Relaxed structures: Pm-3m TiRu(110) on Fm-3m Cu(100)

3 cells of TiRu(110) on 6 of Cu(100), with [1-11] along [011]; the film is strained by +0.9% and −4.9% in the plane and +2.0% along its normal. The learned potential PET-MAD placed the film on the substrate, for up to three pairs of terminations. DFT then relaxed up to 6 Å on each side of the interface, with the rest of the substrate held and the rest of the film rigid, and the same atoms of each slab alone.

The interface (42 Cu, 18 Ru and 18 Ti atoms), relaxed in r2SCAN+rVV10:
78
Lattice="5.0479 0 0 0 7.5718 0 0 0 38.4" pbc="T T F"
Cu 0 2.523 7.366
Cu 2.524 2.523 7.366
Cu 0 5.047 7.366
Cu 2.524 5.047 7.366
Cu 0 7.57 7.366
Cu 2.524 7.57 7.366
Cu 1.261 1.261 9.084
Cu 3.785 1.261 9.084
Cu 1.261 3.784 9.084
Cu 3.785 3.784 9.084
Cu 1.261 6.308 9.084
Cu 3.785 6.308 9.084
Cu 0.001 0.001 10.861
Cu 2.525 0.001 10.861
Cu 0.001 2.525 10.861
Cu 2.525 2.525 10.861
Cu 0.001 5.049 10.861
Cu 2.525 5.049 10.861
Cu 1.262 1.262 12.615
Cu 3.786 1.262 12.615
Cu 1.262 3.786 12.615
Cu 3.786 3.786 12.615
Cu 1.262 6.31 12.615
Cu 3.786 6.31 12.615
Cu 0.01 0.004 14.395
Cu 0.004 2.523 14.395
Cu 2.525 2.524 14.38
Cu 2.501 5.048 14.393
Cu 5.038 5.044 14.392
Cu 2.547 7.571 14.395
Cu 3.73 3.777 16.146
Cu 1.327 1.27 16.151
Cu 3.841 1.273 16.177
Cu 1.214 3.778 16.179
Cu 1.258 6.317 16.16
Cu 3.785 6.297 16.16
Cu 0.168 0.035 17.922
Cu 4.853 5.01 17.935
Cu 0.027 2.524 17.978
Cu 2.551 2.525 17.962
Cu 2.325 5.051 17.979
Cu 2.701 7.56 17.966
Ti 1.666 1.251 20.017
Ti 3.507 3.787 20.01
Ru 4.201 1.238 20.097
Ru 0.977 3.793 20.087
Ti 0.105 6.298 20.084
Ru 2.619 6.3 20.229
Ti 0.071 2.518 22.233
Ru 0.901 0.002 22.288
Ti 3.429 0.006 22.261
Ru 2.596 2.518 22.269
Ti 1.78 5.025 22.263
Ru 4.306 5.028 22.288
Ti 1.756 1.261 24.468
Ru 4.281 1.258 24.477
Ru 0.922 3.775 24.479
Ti 3.447 3.773 24.47
Ti 0.078 6.302 24.468
Ru 2.602 6.302 24.475
Ti 0.077 2.517 26.679
Ru 2.603 2.516 26.654
Ti 1.76 5.041 26.679
Ru 4.285 5.04 26.654
Ru 0.92 7.563 26.654
Ti 3.442 7.565 26.679
Ti 1.762 1.259 28.92
Ru 4.286 1.253 28.854
Ru 0.921 3.777 28.854
Ti 3.445 3.783 28.92
Ti 0.08 6.307 28.92
Ru 2.604 6.301 28.854
Ru 2.605 2.514 30.932
Ru 4.288 5.038 30.932
Ru 0.923 7.562 30.932
Ti 0.081 2.521 31.113
Ti 1.764 5.045 31.113
Ti 3.446 7.569 31.113

The strained slab of Pm-3m TiRu(110) alone (18 Ru and 18 Ti atoms), relaxed in r2SCAN+rVV10:
36
Lattice="5.0479 0 0 0 7.5718 0 0 0 25.6" pbc="T T F"
Ti 1.766 1.254 7.231
Ti 3.449 3.778 7.231
Ti 0.084 6.302 7.231
Ru 4.291 1.253 7.45
Ru 0.926 3.777 7.45
Ru 2.608 6.301 7.45
Ti 0.084 2.516 9.466
Ru 2.608 2.516 9.525
Ti 1.766 5.04 9.466
Ru 4.29 5.04 9.525
Ru 0.925 7.563 9.525
Ti 3.449 7.564 9.466
Ti 1.766 1.254 11.69
Ru 4.29 1.254 11.711
Ru 0.925 3.777 11.711
Ti 3.449 3.778 11.69
Ti 0.083 6.302 11.69
Ru 2.608 6.301 11.711
Ti 0.083 2.517 13.902
Ru 2.608 2.515 13.877
Ti 1.765 5.041 13.902
Ru 4.291 5.039 13.877
Ru 0.926 7.563 13.877
Ti 3.448 7.565 13.902
Ti 1.768 1.258 16.143
Ru 4.292 1.253 16.077
Ru 0.927 3.777 16.077
Ti 3.45 3.782 16.143
Ti 0.085 6.306 16.143
Ru 2.609 6.301 16.077
Ru 2.611 2.514 18.155
Ru 4.294 5.038 18.155
Ru 0.928 7.562 18.155
Ti 0.086 2.52 18.337
Ti 1.769 5.044 18.337
Ti 3.452 7.568 18.337
